Relaxed surfaces of ThW2Si2C (P4/mmm)

Miller indices refer to the conventional cell with roughly a = 4.2 Å, c = 5.4 Å. A slab's termination, or an adsorbate's site, needn't be the most stable one. Unless it was free, the lattice is the bulk crystal's, which may come from another functional.

A (001) slab (4 C, 8 Si, 4 Th and 8 W atoms), relaxed in r2SCAN:
24
Lattice="4.2263 0 0 0 8.4526 0 0 0 26.375" pbc="T T F"
Th 0 0 8.167
Si 2.113 2.05 8.897
Si 2.113 6.403 8.897
C 0 4.226 10.363
W 2.113 4.226 10.44
W 0 2.184 10.479
W 0 6.268 10.479
C 0 0 10.641
W 2.113 0 10.61
Si 2.113 2.137 11.979
Si 2.113 6.315 11.979
Th 0 0 13.214
Th 0 4.226 13.161
Si 2.113 2.089 14.396
Si 2.113 6.363 14.396
C 0 4.226 15.734
W 2.113 4.226 15.765
W 2.113 0 15.935
W 0 2.042 15.896
W 0 6.41 15.896
C 0 0 16.012
Si 2.113 2.176 17.478
Si 2.113 6.276 17.478
Th 0 4.226 18.208

A (001) slab with H added as an adsorbate (8 C, 1 H, 16 Si, 8 Th and 16 W atoms), relaxed in r2SCAN with the first 26 atoms held:
49
Lattice="8.4526 0 0 0 8.4526 0 0 0 26.375" pbc="T T F"
Th 0 0 6.917
Th 4.226 0 6.917
Si 2.113 2.05 7.647
Si 6.339 2.05 7.647
Si 2.113 6.403 7.647
Si 6.339 6.403 7.647
C 0 4.226 9.113
C 4.226 4.226 9.113
W 0 2.184 9.229
W 4.226 2.184 9.229
W 2.113 4.226 9.19
W 6.339 4.226 9.19
W 0 6.268 9.229
W 4.226 6.268 9.229
C 0 0 9.391
W 2.113 0 9.36
C 4.226 0 9.391
W 6.339 0 9.36
Si 2.113 2.137 10.729
Si 6.339 2.137 10.729
Si 2.113 6.315 10.729
Si 6.339 6.315 10.729
Th 0 4.226 11.911
Th 4.226 4.226 11.911
Th 0 0 11.964
Th 4.226 0 11.964
Si 2.113 2.091 13.146
Si 6.339 2.094 13.134
Si 2.113 6.361 13.13
Si 6.339 6.36 13.134
W 2.113 4.234 14.521
C 4.229 4.229 14.482
W 6.34 4.226 14.503
C 8.45 4.229 14.481
W 0 6.412 14.641
W 4.226 6.412 14.642
W 4.236 2.037 14.666
W 8.443 2.037 14.666
W 2.113 8.429 14.691
W 6.34 8.451 14.676
C 4.231 8.449 14.772
C 8.448 8.449 14.772
Si 2.113 2.175 16.056
Si 6.339 2.184 16.244
Si 2.113 6.274 16.238
Si 6.339 6.287 16.226
Th 4.253 4.256 16.946
Th 8.426 4.256 16.946
H 2.112 2.723 17.592

A (001) slab with H added as an adsorbate (8 C, 1 H, 16 Si, 8 Th and 16 W atoms), relaxed in r2SCAN with the first 26 atoms held:
49
Lattice="8.4526 0 0 0 8.4526 0 0 0 26.375" pbc="T T F"
Th 0 0 6.917
Th 4.226 0 6.917
Si 2.113 2.05 7.647
Si 6.339 2.05 7.647
Si 2.113 6.403 7.647
Si 6.339 6.403 7.647
C 0 4.226 9.113
C 4.226 4.226 9.113
W 0 2.184 9.229
W 4.226 2.184 9.229
W 2.113 4.226 9.19
W 6.339 4.226 9.19
W 0 6.268 9.229
W 4.226 6.268 9.229
C 0 0 9.391
W 2.113 0 9.36
C 4.226 0 9.391
W 6.339 0 9.36
Si 2.113 2.137 10.729
Si 6.339 2.137 10.729
Si 2.113 6.315 10.729
Si 6.339 6.315 10.729
Th 0 4.226 11.911
Th 4.226 4.226 11.911
Th 0 0 11.964
Th 4.226 0 11.964
Si 2.113 2.088 13.137
Si 6.339 2.104 13.142
Si 6.339 6.348 13.142
Si 2.113 6.365 13.137
C 0.006 4.226 14.542
W 2.113 4.226 14.498
C 4.221 4.226 14.541
W 6.34 4.226 14.527
W 6.339 0 14.639
W 0.021 2.051 14.641
W 4.205 2.051 14.64
W 0.021 6.402 14.641
W 4.205 6.402 14.64
W 2.113 0 14.705
C 0.003 0 14.766
C 4.223 0 14.765
Si 6.339 2.125 16.11
Si 6.339 6.327 16.11
Si 2.113 2.198 16.242
Si 2.113 6.255 16.242
Th 4.35 4.226 17.027
Th 8.33 4.226 17.028
H 6.339 4.226 18.248
